Relaxed crystal structures

Pa2SnO6 (P-31m), relaxed in r2SCAN+rVV10:
{"group": "P-31m", "cell": {"a": 6.023, "c": 4.664}, "sites": [["Sn", "1a", 0, 0, 0], ["Pa", "2d", "1/3", "2/3", 0.5], ["O", "6k", 0.3639, 0, 0.2774]]}

TiSb2O6 (P3), relaxed in r2SCAN+rVV10:
{"group": "P3", "cell": {"a": 5.231, "c": 4.943}, "sites": [["Sb", "1a", 0, 0, 0.04], ["Ti", "1b", "1/3", "2/3", 0.5222], ["Sb", "1c", "2/3", "1/3", 0.478], ["O", "3d", 0.3425, 0.0038, 0.2663], ["O", "3d", 0.6085, -0.0011, 0.7028]]}

TiSb2O6 (R3), relaxed in r2SCAN+rVV10:
{"group": "R3", "cell": {"a": 5.438, "c": 13.544}, "sites": [["Ti", "3a", 0, 0, 0], ["Sb", "3a", 0, 0, 0.5069], ["Sb", "3a", 0, 0, 0.2893], ["O", "9b", 0.1218, 0.3576, 0.0715], ["O", "9b", 0.6626, 0.9003, 0.5837]]}

TiSb2O6 (R3), relaxed in r2SCAN+rVV10:
{"group": "R3", "cell": {"a": 5.528, "c": 13.655}, "sites": [["Sb", "3a", 0, 0, 0], ["Ti", "3a", 0, 0, 0.5198], ["Sb", "3a", 0, 0, 0.2997], ["O", "9b", 0.1421, 0.3569, 0.0697], ["O", "9b", 0.6663, 0.8724, 0.5809]]}

Sn2WO6 (P3), relaxed in r2SCAN+rVV10:
{"group": "P3", "cell": {"a": 5.336, "c": 5.177}, "sites": [["Sn", "1a", 0, 0, 0.03], ["W", "1b", "1/3", "2/3", 0.5099], ["Sn", "1c", "2/3", "1/3", 0.4452], ["O", "3d", 0.3476, -0.0241, 0.2636], ["O", "3d", 0.596, -0.0087, 0.6853]]}

HfSb2O6 (P3), relaxed in r2SCAN+D4:
{"group": "P3", "cell": {"a": 5.396, "c": 4.84}, "sites": [["Sb", "1a", 0, 0, 0.04], ["Hf", "1b", "1/3", "2/3", 0.5111], ["Sb", "1c", "2/3", "1/3", 0.5067], ["O", "3d", 0.3471, 0.0184, 0.2784], ["O", "3d", 0.6204, 0.0088, 0.7264]]}

HfSb2O6 (P3), relaxed in r2SCAN+rVV10:
{"group": "P3", "cell": {"a": 5.393, "c": 4.8}, "sites": [["Sb", "1a", 0, 0, 0.04], ["Hf", "1b", "1/3", "2/3", 0.5164], ["Sb", "1c", "2/3", "1/3", 0.5141], ["O", "3d", 0.3486, 0.0178, 0.2847], ["O", "3d", 0.6221, 0.0087, 0.7366]]}
